Relaxed point defects in ZnPAlSe (R3m)

Each is one defect in a periodic cell, named by the atoms that it adds and removes. Nearby atoms may have rearranged, and its site needn't be the most stable one. Unless it was free, the lattice is the bulk crystal's, which may come from another functional.

P in place of one Zn atom (Al14P15Se14Zn13, charge +2, atomic moments summing to 0.7 μB), relaxed in r2SCAN+rVV10:
56
Lattice="-9.7784 3.3873 0 -1.9557 10.162 0 -1.9557 -1.1291 -12.8904" pbc="T T T"
Zn -7.765 2.217 -12.862
Zn -5.95 5.57 -12.855
Zn -9.81 5.761 -12.852
Zn -11.648 9.015 -12.851
Zn -7.898 8.959 -12.854
Zn -3.891 2.355 -12.845
P -3.918 9.044 -10.689
P -7.813 2.27 -10.562
P -5.869 5.629 -10.555
P -9.769 5.666 -10.554
P -11.736 9.025 -10.552
P -7.841 9.043 -10.553
P -3.925 2.274 -10.548
Al -1.959 1.195 -9.855
Al -5.926 7.871 -9.858
Al -11.689 11.267 -9.858
Al -5.873 1.133 -9.812
Al -7.833 4.517 -9.814
Al -3.916 4.522 -9.799
Al -9.787 7.91 -9.794
P -5.861 1.128 -7.411
P -1.944 1.107 -7.447
P -7.814 4.517 -7.414
P -3.898 4.506 -7.398
P -9.775 7.902 -7.398
P -5.842 7.901 -7.447
P -11.74 11.3 -7.448
Al -3.893 2.244 -6.71
Al -7.819 2.262 -6.722
Al -9.77 5.64 -6.72
Al -5.854 5.64 -6.713
Al -11.727 9.044 -6.711
Al -7.805 9.03 -6.728
Al -3.9 9.031 -6.707
Se -7.827 2.258 -4.256
Se -5.893 5.643 -4.251
Se -9.793 5.672 -4.258
Se -1.976 5.682 -4.253
Se -7.825 9.035 -4.281
Se -3.931 9.035 -4.254
Se -3.895 2.251 -4.248
Zn -1.935 1.123 -3.369
Zn -7.864 4.512 -3.373
Zn -3.924 4.518 -3.379
Zn -9.792 7.943 -3.375
Zn -5.896 7.898 -3.359
Zn -11.746 11.325 -3.365
Zn -7.823 11.28 -3.372
Se -3.903 4.486 -0.987
Se -9.793 7.937 -0.983
Se -5.863 7.876 -0.971
Se -7.8 11.295 -0.979
Se -1.959 1.137 -0.9
Se -7.817 4.561 -0.909
Se -1.971 7.871 -0.91
P -9.788 3.383 -0.075

Zn in place of one Se atom (Al14P14Se13Zn15, charge +2), relaxed in r2SCAN+rVV10:
56
Lattice="-9.7784 3.3873 0 -1.9557 10.162 0 -1.9557 -1.1291 -12.8904" pbc="T T T"
Zn -7.804 2.226 -12.874
Zn -11.744 9.046 -12.854
Zn -3.91 9.032 -12.875
Zn -10.093 5.443 -12.797
Zn -5.588 5.476 -12.79
Zn -7.814 9.376 -12.791
P -7.818 2.242 -10.568
P -3.907 2.266 -10.572
P -9.76 5.655 -10.553
P -11.75 9.042 -10.553
P -3.903 9.046 -10.567
P -5.888 5.657 -10.543
P -7.821 9.011 -10.547
Al -5.863 1.137 -9.826
Al -1.969 1.129 -9.82
Al -7.827 4.484 -9.826
Al -3.915 4.51 -9.816
Al -9.806 7.915 -9.828
Al -5.844 7.918 -9.822
Al -11.739 11.296 -9.823
P -5.858 1.117 -7.421
P -1.952 1.13 -7.419
P -7.815 4.511 -7.421
P -3.909 4.511 -7.415
P -9.768 7.897 -7.423
P -5.855 7.898 -7.412
P -11.726 11.291 -7.419
Al -7.812 2.253 -6.723
Al -3.905 2.256 -6.724
Al -9.769 5.642 -6.723
Al -5.859 5.642 -6.723
Al -11.723 9.032 -6.736
Al -7.81 9.028 -6.727
Al -3.898 9.035 -6.724
Se -7.832 2.263 -4.27
Se -3.926 2.287 -4.273
Se -9.805 5.644 -4.273
Se -1.949 5.654 -4.288
Se -7.854 9.058 -4.256
Se -5.886 5.633 -4.248
Se -3.891 9.052 -4.249
Zn -5.878 7.916 -3.574
Zn -1.997 1.16 -3.365
Zn -7.869 4.514 -3.374
Zn -3.891 4.541 -3.384
Zn -9.801 7.887 -3.382
Zn -11.725 11.275 -3.371
Zn -7.828 11.329 -3.374
Se -1.937 1.152 -0.974
Se -7.784 4.477 -0.987
Se -3.928 4.515 -0.992
Se -1.969 7.916 -0.978
Se -9.761 7.95 -0.992
Se -7.843 11.256 -0.983
Zn -5.863 7.912 -0.865
Zn -1.939 3.434 0.001

Zn in place of one Se atom (Al14P14Se13Zn15, charge -2), loosely relaxed in r2SCAN+rVV10:
56
Lattice="-9.7784 3.3873 0 -1.9557 10.162 0 -1.9557 -1.1291 -12.8904" pbc="T T T"
Zn -5.903 5.577 -12.876
Zn -3.952 9 -12.842
P -7.834 2.221 -10.602
P -3.939 2.254 -10.573
P -9.781 5.633 -10.587
P -5.879 5.578 -10.561
P -11.745 9.004 -10.576
P -7.847 9.021 -10.612
P -3.931 9.018 -10.533
Al -1.968 1.146 -9.881
Al -5.92 7.848 -9.889
Al -5.884 1.101 -9.823
Al -7.85 4.468 -9.832
Al -3.916 4.486 -9.801
Al -9.79 7.89 -9.824
Al -11.745 11.261 -9.837
P -1.934 1.179 -7.533
P -5.918 7.827 -7.528
P -11.746 11.281 -7.453
P -5.865 1.1 -7.398
P -7.831 4.469 -7.422
P -3.894 4.476 -7.391
P -9.786 7.917 -7.406
Al -3.979 9.066 -6.864
Al -3.872 2.203 -6.665
Al -9.771 5.647 -6.712
Al -5.862 5.604 -6.714
Al -7.789 8.994 -6.659
Al -7.844 2.22 -6.64
Al -11.746 9.055 -6.64
Zn -4.344 9.244 -4.578
Se -5.826 5.384 -4.285
Se -9.676 5.831 -4.286
Se -3.673 1.982 -4.238
Se -2.025 5.877 -4.21
Se -7.616 8.938 -4.235
Se -9.903 12.285 -4.218
Zn -3.751 4.314 -3.455
Zn -7.803 11.27 -3.47
Zn -7.853 4.414 -3.404
Zn -9.776 8.134 -3.413
Zn -1.315 0.753 -3.231
Zn -5.313 7.569 -3.236
Zn -2.753 8.404 -3.05
Se -7.857 4.461 -0.981
Se -3.928 4.476 -1.035
Se -9.798 7.887 -0.996
Se -7.813 11.256 -1.026
Se -1.947 1.156 -0.899
Se -5.913 7.816 -0.896
Se -1.972 7.859 -0.847
Zn -5.874 3.341 -0.054
Zn -5.87 10.119 -0.062
Zn -1.996 3.413 -0.004
Zn -7.87 6.715 -0.022
Zn -9.737 10.118 -0.018

Zn in place of one Se atom (Al14P14Se13Zn15, charge -4), loosely relaxed in r2SCAN+rVV10:
56
Lattice="-9.7784 3.3873 0 -1.9557 10.162 0 -1.9557 -1.1291 -12.8904" pbc="T T T"
Zn -3.933 2.288 -12.856
Zn -5.765 5.689 -12.869
P -7.755 2.223 -10.605
P -9.714 5.626 -10.574
P -11.687 8.963 -10.573
P -3.846 8.998 -10.57
P -3.861 2.233 -10.525
P -5.788 5.588 -10.537
P -7.772 9.009 -10.545
Al -11.661 11.227 -9.869
Al -5.815 1.097 -9.777
Al -1.88 1.108 -9.822
Al -7.772 4.47 -9.823
Al -5.813 7.848 -9.818
Al -9.72 7.876 -9.764
Al -3.847 4.462 -9.725
P -1.792 1.05 -7.467
P -5.732 7.797 -7.464
P -11.569 11.165 -7.532
P -5.776 1.081 -7.375
P -7.743 4.445 -7.416
P -9.622 7.888 -7.351
P -3.801 4.345 -7.325
Al -9.691 5.619 -6.668
Al -5.76 5.562 -6.686
Al -7.752 2.185 -6.644
Al -3.699 8.91 -6.649
Al -11.649 8.967 -6.644
Al -3.755 1.989 -6.502
Al -7.566 9.02 -6.535
Zn -5.211 9.817 -4.897
Se -6.017 5.656 -4.275
Se -2.087 5.956 -4.258
Se -9.801 5.754 -4.239
Zn -3.191 8.67 -4.198
Se -9.965 12.3 -4.242
Se -3.85 2.377 -4.085
Se -7.875 8.966 -4.115
Zn -7.902 4.411 -3.422
Zn -3.969 4.688 -3.402
Zn -10.003 8.048 -3.39
Zn -7.861 11.338 -3.416
Zn -1.734 0.748 -3.279
Zn -5.412 7.958 -3.285
Se -1.959 7.9 -1.083
Se -7.84 4.494 -0.98
Se -3.909 4.561 -0.966
Se -9.803 7.898 -0.956
Se -7.821 11.27 -0.958
Se -1.938 1.167 -0.863
Se -5.855 7.864 -0.876
Zn -5.848 3.386 -0.057
Zn -7.827 6.756 -0.023
Zn -5.852 10.149 0
Zn -1.971 10.054 -0.008
Zn -9.866 10.181 -0.026

Zn in place of one Se atom (Al14P14Se13Zn15, charge +1, atomic moments summing to 0.5 μB), relaxed in r2SCAN+rVV10:
56
Lattice="-9.7784 3.3873 0 -1.9557 10.162 0 -1.9557 -1.1291 -12.8904" pbc="T T T"
Zn -11.761 9.032 -12.886
Zn -9.932 5.515 -12.776
Zn -5.75 5.559 -12.763
Zn -7.824 9.254 -12.773
P -7.821 2.246 -10.583
P -3.908 2.264 -10.59
P -11.746 9.035 -10.575
P -3.902 9.039 -10.573
P -9.779 5.642 -10.509
P -5.873 5.641 -10.493
P -7.822 9.027 -10.51
Al -1.979 1.123 -9.818
Al -5.866 1.15 -9.826
Al -7.832 4.484 -9.814
Al -3.902 4.502 -9.812
Al -9.806 7.909 -9.826
Al -5.846 7.91 -9.822
Al -11.734 11.288 -9.834
P -5.856 1.133 -7.423
P -1.956 1.129 -7.42
P -7.818 4.502 -7.413
P -3.895 4.504 -7.412
P -9.773 7.898 -7.425
P -5.851 7.899 -7.428
P -11.72 11.285 -7.428
Al -7.813 2.25 -6.707
Al -3.902 2.255 -6.7
Al -9.771 5.642 -6.72
Al -5.855 5.64 -6.734
Al -11.719 9.033 -6.715
Al -7.81 9.034 -6.745
Al -3.893 9.034 -6.733
Se -7.838 2.265 -4.257
Se -3.93 2.288 -4.254
Se -9.798 5.646 -4.27
Se -5.887 5.672 -4.295
Se -1.951 5.656 -4.268
Se -7.843 9.054 -4.314
Se -3.899 9.059 -4.302
Zn -1.986 1.136 -3.371
Zn -7.829 4.535 -3.383
Zn -3.935 4.561 -3.388
Zn -9.767 7.903 -3.391
Zn -5.873 7.95 -3.398
Zn -11.761 11.299 -3.367
Zn -7.838 11.288 -3.385
Se -1.967 1.125 -0.972
Se -7.776 4.5 -0.982
Se -3.921 4.555 -0.987
Se -9.721 7.922 -0.992
Zn -5.876 7.889 -0.972
Se -2.015 7.899 -0.967
Se -7.831 11.235 -0.985
Zn -9.775 3.388 -0.001
Zn -5.832 3.353 -0.01
Zn -1.932 3.424 -0.026

Zn in place of one Se atom (Al14P14Se13Zn15, charge -1, atomic moments summing to 0.5 μB), relaxed in r2SCAN+rVV10:
56
Lattice="-9.7784 3.3873 0 -1.9557 10.162 0 -1.9557 -1.1291 -12.8904" pbc="T T T"
Zn -3.944 2.286 -12.88
Zn -11.695 8.977 -12.889
Zn -3.941 9.001 -12.825
P -7.83 2.219 -10.603
P -3.932 2.236 -10.561
P -9.787 5.62 -10.597
P -5.883 5.578 -10.595
P -11.747 8.987 -10.568
P -7.858 9 -10.595
P -3.925 9 -10.521
Al -1.968 1.117 -9.856
Al -5.92 7.838 -9.892
Al -11.734 11.245 -9.852
Al -5.885 1.089 -9.835
Al -7.851 4.469 -9.848
Al -3.927 4.477 -9.813
Al -9.804 7.866 -9.823
P -1.955 1.105 -7.478
P -5.945 7.805 -7.519
P -11.742 11.248 -7.466
P -5.875 1.085 -7.41
P -3.914 4.449 -7.392
P -7.852 4.459 -7.43
P -9.821 7.87 -7.405
Al -3.988 8.969 -6.855
Al -7.849 2.21 -6.697
Al -3.886 2.178 -6.661
Al -9.796 5.607 -6.693
Al -5.883 5.579 -6.726
Al -11.764 9.031 -6.651
Al -7.838 8.976 -6.717
Zn -4.077 8.987 -4.479
Se -7.763 2.234 -4.255
Se -5.802 5.484 -4.289
Se -9.753 5.786 -4.253
Se -7.824 8.985 -4.277
Se -3.643 2.006 -4.221
Se -2.074 5.949 -4.224
Zn -3.764 4.356 -3.429
Zn -7.822 4.534 -3.378
Zn -5.831 7.774 -3.403
Zn -9.915 8.108 -3.379
Zn -7.711 11.27 -3.398
Zn -1.398 0.73 -3.146
Zn -11.891 11.996 -3.099
Se -7.853 4.482 -0.97
Se -3.921 4.472 -1.024
Se -9.801 7.881 -0.986
Se -5.873 7.854 -0.987
Se -7.818 11.257 -0.996
Se -1.957 1.139 -0.858
Se -1.936 7.863 -0.851
Zn -5.873 3.352 -0.049
Zn -7.83 6.75 -0.039
Zn -3.941 6.716 -0.036
Zn -5.889 10.111 -0.037

Zn in place of one Se atom (Al14P14Se13Zn15, charge -3, atomic moments summing to 0.5 μB), loosely relaxed in r2SCAN+rVV10:
56
Lattice="-9.7784 3.3873 0 -1.9557 10.162 0 -1.9557 -1.1291 -12.8904" pbc="T T T"
Zn -3.927 2.272 -12.868
Zn -5.742 5.652 -12.883
Zn -7.821 8.993 -12.877
P -7.76 2.229 -10.598
P -9.72 5.628 -10.568
P -5.798 5.587 -10.553
P -11.687 8.982 -10.569
P -3.852 8.997 -10.567
P -3.873 2.232 -10.538
P -7.777 9.007 -10.539
Al -11.668 11.244 -9.856
Al -5.824 1.096 -9.783
Al -1.893 1.11 -9.849
Al -7.775 4.478 -9.82
Al -3.854 4.473 -9.765
Al -5.817 7.844 -9.828
Al -9.73 7.879 -9.776
P -1.822 1.107 -7.488
P -5.738 7.823 -7.461
P -11.596 11.222 -7.5
P -5.776 1.091 -7.374
P -3.814 4.417 -7.358
P -7.747 4.478 -7.403
P -9.653 7.906 -7.36
Al -9.706 5.641 -6.67
Al -5.77 5.599 -6.674
Al -11.657 9.01 -6.652
Al -3.733 9.003 -6.673
Al -3.776 2.114 -6.607
Al -7.744 2.216 -6.643
Al -7.612 9.012 -6.565
Zn -5.234 9.714 -4.865
Se -2.127 5.966 -4.261
Se -7.973 2.199 -4.238
Se -3.795 2.181 -4.152
Se -5.906 5.651 -4.238
Se -9.837 5.753 -4.232
Zn -3.063 8.669 -4.166
Se -7.908 8.932 -4.143
Zn -7.871 4.493 -3.418
Zn -3.901 4.537 -3.403
Zn -10.028 8.067 -3.37
Zn -7.893 11.284 -3.406
Zn -1.678 0.711 -3.212
Zn -5.422 7.999 -3.186
Se -1.952 7.89 -1.096
Se -7.832 4.488 -0.982
Se -3.904 4.512 -0.983
Se -9.807 7.899 -0.954
Se -7.813 11.252 -0.965
Se -1.934 1.129 -0.847
Se -5.859 7.829 -0.828
Zn -5.853 3.363 -0.052
Zn -7.854 6.73 -0.011
Zn -1.941 10.034 -0.004
Zn -9.86 10.184 -0.022

Zn in place of one P atom (Al14P13Se14Zn15, charge +1), relaxed in r2SCAN+rVV10:
56
Lattice="-9.7784 3.3873 0 -1.9557 10.162 0 -1.9557 -1.1291 -12.8904" pbc="T T T"
Zn -7.793 2.218 -12.865
Zn -5.946 5.586 -12.867
Zn -9.799 5.696 -12.857
Zn -7.895 8.993 -12.858
Zn -11.72 9.051 -12.855
Zn -3.894 2.281 -12.83
P -5.889 5.487 -10.56
P -3.787 2.169 -10.514
P -7.728 2.268 -10.547
P -9.678 5.795 -10.546
Zn -4.082 9.003 -10.466
P -7.882 9.055 -10.547
P -11.819 9.153 -10.539
Al -6.023 7.729 -9.901
Al -5.778 1.115 -9.777
Al -7.833 4.5 -9.78
Al -3.899 4.476 -9.789
Al -9.831 8.025 -9.775
Al -11.482 4.612 -9.748
Al -11.546 11.358 -9.72
P -5.853 1.128 -7.376
P -1.918 1.128 -7.359
P -7.818 4.523 -7.376
P -3.898 4.51 -7.388
P -9.78 7.914 -7.376
P -5.876 7.885 -7.445
P -11.726 11.312 -7.355
Al -7.797 2.278 -6.656
Al -3.891 2.257 -6.685
Al -5.854 5.649 -6.683
Al -11.729 9.035 -6.671
Al -7.805 9.026 -6.686
Al -3.937 9.027 -6.687
Al -9.754 5.66 -6.642
Se -7.836 2.274 -4.212
Se -3.923 2.268 -4.243
Se -5.868 5.645 -4.229
Se -1.967 5.649 -4.23
Se -9.777 5.659 -4.193
Se -7.833 9.035 -4.238
Se -3.932 9.044 -4.24
Zn -1.982 1.146 -3.337
Zn -7.813 4.532 -3.284
Zn -3.918 4.512 -3.314
Zn -9.789 7.927 -3.297
Zn -5.88 7.9 -3.326
Zn -11.759 11.29 -3.343
Zn -7.833 11.291 -3.333
Se -7.838 11.289 -0.95
Se -2.045 1.153 -0.928
Se -7.807 4.531 -0.863
Se -3.9 4.479 -0.935
Se -1.996 7.815 -0.937
Se -9.789 7.926 -0.912
Se -5.876 7.892 -0.946
Zn -9.843 3.353 -0.521

Zn in place of one P atom (Al14P13Se14Zn15, charge +3), relaxed in r2SCAN+rVV10:
56
Lattice="-9.7784 3.3873 0 -1.9557 10.162 0 -1.9557 -1.1291 -12.8904" pbc="T T T"
P -7.802 2.264 -10.597
P -3.953 2.278 -10.594
P -5.866 5.593 -10.601
P -9.742 5.665 -10.589
P -11.744 8.999 -10.603
P -7.844 9.081 -10.61
Al -5.86 1.136 -9.792
Al -7.83 4.492 -9.798
Al -3.918 4.52 -9.801
Al -6.174 7.724 -9.768
Al -9.766 7.919 -9.819
Al -11.446 11.112 -9.755
Al -1.96 1.496 -9.749
Zn -3.907 9.034 -9.235
P -5.88 1.123 -7.41
P -1.942 1.08 -7.389
P -7.796 4.526 -7.412
P -3.887 4.492 -7.418
P -9.763 7.894 -7.422
P -5.828 7.916 -7.403
P -11.751 11.301 -7.385
Al -3.933 2.245 -6.683
Al -7.801 2.289 -6.666
Al -9.733 5.648 -6.675
Al -5.823 5.617 -6.681
Al -11.723 9 -6.68
Al -7.829 9.046 -6.676
Al -3.897 9.022 -6.476
Se -3.931 2.266 -4.264
Se -1.963 5.637 -4.258
Se -5.852 5.667 -4.259
Se -7.832 9.041 -4.259
Se -7.848 2.27 -4.239
Se -9.791 5.645 -4.248
Se -3.915 9.046 -4.118
Zn -7.807 4.546 -3.36
Zn -9.782 7.906 -3.354
Zn -7.843 11.296 -3.355
Zn -1.992 1.197 -3.317
Zn -3.918 4.513 -3.336
Zn -5.917 7.899 -3.317
Zn -11.713 11.243 -3.309
Se -3.912 4.513 -0.961
Se -7.75 4.551 -0.95
Se -9.784 7.922 -0.971
Se -7.81 11.289 -0.976
Se -2.002 1.171 -0.921
Se -1.961 7.837 -0.912
Se -5.892 7.892 -0.944
Zn -9.769 3.394 -0.652
Zn -5.83 3.343 -0.038
Zn -1.945 3.452 -0.036
Zn -7.868 6.81 -0.03
Zn -3.98 6.751 -0.041
Zn -5.901 10.126 -0.05
Zn -9.724 10.165 -0.04

Zn in place of one P atom (Al14P13Se14Zn15, charge -1), relaxed in r2SCAN+rVV10:
56
Lattice="-9.7784 3.3873 0 -1.9557 10.162 0 -1.9557 -1.1291 -12.8904" pbc="T T T"
Zn -3.876 2.274 -12.879
Zn -5.871 5.768 -12.745
P -3.893 2.341 -10.555
P -7.81 2.363 -10.569
P -9.731 5.728 -10.578
P -11.758 9.083 -10.603
P -3.858 9.148 -10.599
P -7.864 9.158 -10.618
P -5.859 5.853 -10.367
Al -11.7 11.332 -9.857
Al -5.873 1.226 -9.831
Al -1.912 1.23 -9.837
Al -7.805 4.604 -9.757
Al -3.925 4.591 -9.759
Al -9.803 7.971 -9.846
Al -5.867 8.239 -9.767
P -9.901 7.83 -7.451
P -11.588 11.17 -7.472
P -5.834 1.09 -7.432
P -1.882 1.059 -7.447
P -7.811 4.426 -7.363
P -3.933 4.385 -7.36
Zn -5.864 7.697 -7.351
Al -7.888 8.91 -6.978
Al -3.815 8.876 -7.028
Al -3.842 2.134 -6.711
Al -7.771 2.186 -6.705
Al -9.743 5.593 -6.716
Al -11.803 8.958 -6.702
Al -5.855 5.505 -6.522
Se -7.814 8.992 -4.392
Se -3.949 8.989 -4.422
Se -7.861 2.203 -4.253
Se -9.797 5.629 -4.26
Se -3.914 2.229 -4.245
Se -1.982 5.623 -4.245
Se -5.861 5.538 -4.092
Zn -1.973 1.035 -3.391
Zn -9.745 7.918 -3.381
Zn -5.871 7.881 -3.395
Zn -7.841 11.215 -3.388
Zn -11.842 11.291 -3.36
Zn -7.871 4.459 -3.317
Zn -3.877 4.46 -3.223
Se -1.957 1.155 -0.99
Se -9.754 7.916 -0.985
Se -5.842 7.946 -0.975
Se -1.979 7.94 -0.958
Se -7.845 11.331 -0.992
Se -7.815 4.542 -0.941
Se -3.874 4.594 -0.838
Zn -5.894 10.214 -0.051
Zn -9.78 3.434 -0.026
Zn -5.853 3.421 -0.003
Zn -7.789 6.81 -0.014
Zn -9.799 10.175 -0.038

Zn in place of one P atom (Al14P13Se14Zn15, charge -3), relaxed in r2SCAN+rVV10:
56
Lattice="-9.7784 3.3873 0 -1.9557 10.162 0 -1.9557 -1.1291 -12.8904" pbc="T T T"
Zn -3.924 2.241 -12.834
Zn -7.841 2.257 -12.821
Zn -9.764 5.624 -12.83
Zn -5.868 5.672 -12.825
Zn -11.775 9.034 -12.835
Zn -7.808 9.052 -12.829
Zn -3.951 9.021 -12.69
P -7.764 2.206 -10.506
P -3.897 2.323 -10.518
P -5.931 5.62 -10.51
P -9.726 5.674 -10.515
P -11.729 8.974 -10.518
P -7.869 9.053 -10.512
Zn -3.908 9.031 -10.41
Al -5.806 1.133 -9.794
Al -1.94 1.168 -9.822
Al -7.841 4.454 -9.797
Al -3.952 4.557 -9.8
Al -9.779 7.9 -9.787
Al -5.908 7.895 -9.825
Al -11.708 11.244 -9.816
Al -3.9 9.037 -8.039
P -5.825 1.123 -7.364
P -1.931 1.204 -7.364
P -7.808 4.485 -7.363
P -3.911 4.527 -7.369
P -9.757 7.896 -7.357
P -5.911 7.866 -7.367
P -11.663 11.246 -7.364
Al -7.809 2.222 -6.665
Al -3.868 2.267 -6.668
Al -9.764 5.637 -6.654
Al -5.867 5.662 -6.665
Al -11.714 9.038 -6.666
Al -7.79 9.022 -6.661
Se -3.922 9.057 -4.377
Se -7.843 2.268 -4.205
Se -3.93 2.272 -4.21
Se -1.965 5.649 -4.21
Se -9.783 5.651 -4.196
Se -5.872 5.671 -4.205
Se -7.83 9.043 -4.2
Zn -1.977 1.024 -3.314
Zn -7.808 4.534 -3.273
Zn -3.923 4.516 -3.282
Zn -9.79 7.909 -3.283
Zn -5.757 7.988 -3.308
Zn -7.854 11.305 -3.286
Zn -11.87 11.354 -3.32
Se -1.961 1.138 -0.935
Se -7.835 4.503 -0.903
Se -3.92 4.526 -0.901
Se -9.776 7.893 -0.902
Se -5.872 7.919 -0.918
Se -1.97 7.904 -0.938
Se -7.836 11.285 -0.902

Zn in place of one P atom (Al14P13Se14Zn15, charge -2, atomic moments summing to 0.4 μB), relaxed in r2SCAN+rVV10:
56
Lattice="-9.7784 3.3873 0 -1.9557 10.162 0 -1.9557 -1.1291 -12.8904" pbc="T T T"
Zn -7.842 2.263 -12.855
Zn -9.764 5.633 -12.867
Zn -5.87 5.665 -12.859
Zn -11.773 9.044 -12.858
Zn -3.924 2.24 -12.847
Zn -7.812 9.05 -12.845
Zn -3.99 9.036 -12.715
P -7.756 2.239 -10.53
P -3.851 2.259 -10.522
P -5.893 5.573 -10.537
P -9.686 5.732 -10.545
P -11.75 9.038 -10.53
P -7.831 9.058 -10.521
Zn -3.941 9.032 -10.404
Al -5.797 1.132 -9.786
Al -7.823 4.482 -9.793
Al -3.921 4.514 -9.793
Al -11.601 4.599 -9.798
Al -5.919 7.817 -9.797
Al -9.772 7.955 -9.786
Al -11.63 11.277 -9.757
Al -3.933 9.021 -7.943
P -5.851 1.117 -7.364
P -1.942 1.197 -7.376
P -7.819 4.491 -7.369
P -3.92 4.511 -7.37
P -5.945 7.845 -7.358
P -9.777 7.897 -7.362
P -11.679 11.246 -7.362
Al -3.895 2.255 -6.657
Al -11.735 9.021 -6.651
Al -7.819 2.242 -6.65
Al -9.767 5.636 -6.642
Al -5.872 5.64 -6.642
Al -7.818 9.02 -6.64
Se -3.927 9.045 -4.397
Se -7.848 2.263 -4.202
Se -3.923 2.263 -4.209
Se -9.789 5.654 -4.193
Se -5.874 5.662 -4.196
Se -1.97 5.657 -4.206
Se -7.836 9.041 -4.193
Zn -1.973 1.003 -3.325
Zn -7.815 4.528 -3.27
Zn -3.922 4.511 -3.288
Zn -9.797 7.915 -3.281
Zn -5.761 7.983 -3.318
Zn -2.1 7.973 -3.317
Zn -7.851 11.304 -3.289
Se -1.973 1.142 -0.948
Se -7.85 4.503 -0.897
Se -3.915 4.518 -0.907
Se -9.783 7.902 -0.898
Se -5.866 7.921 -0.929
Se -1.971 7.919 -0.934
Se -7.833 11.289 -0.904

Zn in place of one Al atom (Al13P14Se14Zn15, charge -1), relaxed in r2SCAN+rVV10:
56
Lattice="-9.7784 3.3873 0 -1.9557 10.162 0 -1.9557 -1.1291 -12.8904" pbc="T T T"
Zn -1.956 -1.127 -12.884
P -7.822 2.251 -10.573
P -3.907 2.262 -10.568
P -9.775 5.641 -10.567
P -5.864 5.646 -10.567
P -11.733 9.03 -10.571
P -7.825 9.035 -10.569
P -3.907 9.035 -10.564
Al -5.866 1.129 -9.832
Al -1.957 1.129 -9.806
Al -7.822 4.507 -9.835
Al -3.914 4.516 -9.827
Al -9.782 7.898 -9.834
Al -5.871 7.903 -9.817
Al -11.735 11.284 -9.81
P -5.841 1.119 -7.42
P -1.943 1.126 -7.422
P -7.816 4.493 -7.423
P -3.905 4.521 -7.415
P -9.762 7.892 -7.423
P -5.866 7.89 -7.432
P -11.714 11.279 -7.425
Zn -3.901 9.02 -6.752
Al -7.818 2.227 -6.735
Al -3.869 2.254 -6.736
Al -9.783 5.632 -6.734
Al -5.87 5.661 -6.734
Al -11.711 9.047 -6.739
Al -7.791 9.012 -6.735
Se -7.835 2.258 -4.273
Se -3.915 2.268 -4.275
Se -9.796 5.648 -4.269
Se -5.878 5.666 -4.27
Se -1.964 5.661 -4.276
Se -7.832 9.04 -4.272
Se -3.918 9.04 -4.25
Zn -7.83 4.521 -3.356
Zn -3.921 4.522 -3.357
Zn -9.793 7.91 -3.353
Zn -7.835 11.299 -3.351
Zn -1.971 1.1 -3.339
Zn -5.85 7.937 -3.34
Zn -11.776 11.315 -3.339
Se -7.82 4.514 -0.967
Se -3.912 4.522 -0.967
Se -9.774 7.901 -0.963
Se -5.873 7.903 -0.951
Se -7.82 11.288 -0.962
Se -1.952 1.139 -0.949
Se -1.951 7.903 -0.949
Zn -5.867 3.384 -0.008
Zn -1.96 3.394 -0.002
Zn -7.82 6.765 0
Zn -3.915 6.781 -0.002
Zn -9.783 10.158 -0.003
Zn -5.866 10.165 -0.004

Al in place of one Se atom (Al15P14Se13Zn14, charge +1), relaxed in r2SCAN+rVV10:
56
Lattice="-9.7784 3.3873 0 -1.9557 10.162 0 -1.9557 -1.1291 -12.8904" pbc="T T T"
Zn -7.845 9.416 -12.757
Zn -9.72 5.509 -12.692
Zn -5.815 5.46 -12.708
P -7.83 2.237 -10.59
P -3.92 2.253 -10.599
P -11.762 9.021 -10.583
P -3.915 9.023 -10.577
P -5.889 5.616 -10.454
P -7.838 9.004 -10.528
P -9.811 5.613 -10.434
Al -5.88 1.141 -9.834
Al -2.005 1.106 -9.81
Al -7.853 4.466 -9.774
Al -3.907 4.487 -9.798
Al -9.829 7.891 -9.823
Al -5.854 7.894 -9.827
Al -11.74 11.272 -9.844
P -5.86 1.142 -7.435
P -1.965 1.136 -7.419
P -7.814 4.497 -7.383
P -3.893 4.506 -7.399
P -9.774 7.901 -7.426
P -5.855 7.899 -7.438
P -11.71 11.278 -7.444
Al -7.813 9.043 -6.767
Al -3.885 9.038 -6.781
Al -7.817 2.248 -6.69
Al -3.908 2.256 -6.695
Al -9.772 5.643 -6.72
Al -5.853 5.644 -6.716
Al -11.715 9.034 -6.708
Se -7.833 9.072 -4.353
Se -3.838 9.107 -4.373
Se -3.934 2.311 -4.251
Se -9.778 5.681 -4.267
Se -1.934 5.665 -4.259
Se -5.877 5.75 -4.282
Se -7.839 2.281 -4.24
Zn -1.975 1.162 -3.405
Zn -7.802 4.562 -3.381
Zn -3.944 4.598 -3.408
Zn -9.739 7.934 -3.367
Zn -5.794 8.104 -3.405
Zn -11.768 11.306 -3.355
Zn -7.836 11.292 -3.411
Al -5.94 7.792 -1.069
Se -1.964 1.118 -1
Se -7.809 4.48 -0.975
Se -3.914 4.51 -0.999
Se -9.634 7.881 -0.964
Se -2.092 7.85 -0.952
Se -7.871 11.225 -1.005
Zn -5.863 3.348 -0.022
Zn -1.878 3.414 -0.036
Zn -9.844 10.12 -0.002
Zn -1.969 10.126 -0.002
